Relaxed surfaces of BaMg2P2 (P-3m1)

Miller indices refer to the conventional cell with roughly a = 4.4 Å, c = 7.6 Å. A slab's termination, or an adsorbate's site, needn't be the most stable one. Unless it was free, the lattice is the bulk crystal's, which may come from another functional.

A (11-20) slab (6 Ba, 12 Mg and 12 P atoms), relaxed in r2SCAN+rVV10:
30
Lattice="7.5374 0 0 0 7.5751 0 0 0 26.6793" pbc="T T F"
Ba 0 0 7.826
P 5.053 2.134 7.94
P 2.485 5.441 7.94
Mg 2.671 2.948 8.169
Mg 4.866 4.627 8.169
Ba 3.769 0 9.975
P 1.214 2.043 10.039
P 6.323 5.532 10.039
Mg 6.273 2.826 10.083
Mg 1.265 4.749 10.083
Mg 2.516 2.851 12.244
Mg 5.021 4.724 12.244
Ba 0 0 12.284
P 5.027 2.108 12.271
P 2.51 5.467 12.271
Ba 3.769 0 14.395
P 1.258 2.108 14.409
Mg 6.285 2.851 14.436
Mg 1.253 4.724 14.436
P 6.279 5.467 14.409
P 4.983 2.043 16.64
Mg 2.504 2.826 16.596
Mg 5.033 4.749 16.596
P 2.555 5.532 16.64
Ba 0 0 16.704
Mg 6.44 2.948 18.511
Mg 1.098 4.627 18.511
P 1.284 2.134 18.74
P 6.254 5.441 18.74
Ba 3.769 0 18.853

A (11-20) slab (9 Ba, 18 Mg and 18 P atoms), relaxed in r2SCAN+rVV10 with the first 15 atoms held:
45
Lattice="7.5374 0 0 0 7.5751 0 0 0 33.2068" pbc="T T F"
Ba 3.769 0 14.428
P 1.256 2.099 14.428
Mg 6.281 2.859 14.428
Mg 1.256 4.716 14.428
P 6.281 5.476 14.428
Ba 0 0 16.603
P 5.025 2.099 16.603
Mg 2.512 2.859 16.603
Mg 5.025 4.716 16.603
P 2.512 5.476 16.603
Ba 3.769 0 18.779
P 1.256 2.099 18.779
Mg 6.281 2.859 18.779
Mg 1.256 4.716 18.779
P 6.281 5.476 18.779
Ba 0 0 7.823
P 5.053 2.135 7.936
P 2.484 5.44 7.936
Mg 2.671 2.947 8.167
Mg 4.866 4.628 8.167
Ba 3.769 0 9.977
P 1.214 2.043 10.044
P 6.323 5.532 10.044
Mg 6.27 2.826 10.082
Mg 1.268 4.749 10.082
Mg 2.522 2.849 12.25
Mg 5.015 4.726 12.25
Ba 0 0 12.272
P 5.029 2.108 12.265
P 2.509 5.467 12.265
Ba 0 0 20.935
P 5.029 2.108 20.941
P 2.509 5.467 20.941
Mg 2.522 2.849 20.957
Mg 5.015 4.726 20.957
Mg 6.27 2.826 23.125
Mg 1.268 4.749 23.125
Ba 3.769 0 23.229
P 1.214 2.043 23.163
P 6.323 5.532 23.163
Mg 2.671 2.947 25.04
Mg 4.866 4.628 25.04
P 5.053 2.135 25.271
P 2.484 5.44 25.271
Ba 0 0 25.384
